Relaxed structures: P42/mnm ZnF2(101) on P21 Te2O5(001)

1 cell of ZnF2(101) on 1 of Te2O5(001), with [010] along [010]; the film is strained by −0.1% and −4.7% in the plane and +2.6% along its normal. The learned potential PET-MAD placed the film on the substrate, for up to three pairs of terminations. DFT then relaxed up to 6 Å on each side of the interface, with the rest of the substrate held and the rest of the film rigid, and the same atoms of each slab alone.

The strained slab of P42/mnm ZnF2(101) alone (28 F and 14 Zn atoms), relaxed in r2SCAN+rVV10:
42
Lattice="4.6808 0 0 0 5.3706 0 0 0 30.72" pbc="T T F"
F 1.678 1 6.595
F 1.039 3.684 6.596
Zn 2.402 2.569 7.402
Zn 0.319 5.254 7.404
F 3.999 1.524 8.098
F 3.4 4.209 8.097
F 1.669 2.656 9.281
F 1.049 5.341 9.284
Zn 0.161 1.611 10.008
Zn 2.555 4.295 10.009
F 3.424 0.522 10.833
F 3.975 3.207 10.834
F 1.122 1.698 11.852
F 1.593 4.384 11.852
Zn 2.528 0.577 12.687
Zn 0.187 3.262 12.687
F 3.465 2.138 13.524
F 3.932 4.825 13.524
F 1.593 0.673 14.524
F 1.122 3.358 14.524
Zn 2.528 2.236 15.359
Zn 0.187 4.922 15.359
F 3.932 1.114 16.196
F 3.465 3.798 16.196
F 1.593 2.333 17.197
F 1.122 5.018 17.196
Zn 0.187 1.211 18.032
Zn 2.528 3.896 18.032
F 3.465 0.087 18.869
F 3.932 2.774 18.868
F 1.083 1.265 19.886
F 1.631 3.952 19.885
Zn 2.501 0.176 20.71
Zn 0.214 2.862 20.711
F 3.389 1.815 21.437
F 4.007 4.501 21.438
F 1.66 0.262 22.62
F 1.06 2.947 22.622
Zn 2.659 1.902 23.316
Zn 0.062 4.588 23.317
F 4.019 0.785 24.126
F 3.381 3.471 24.123
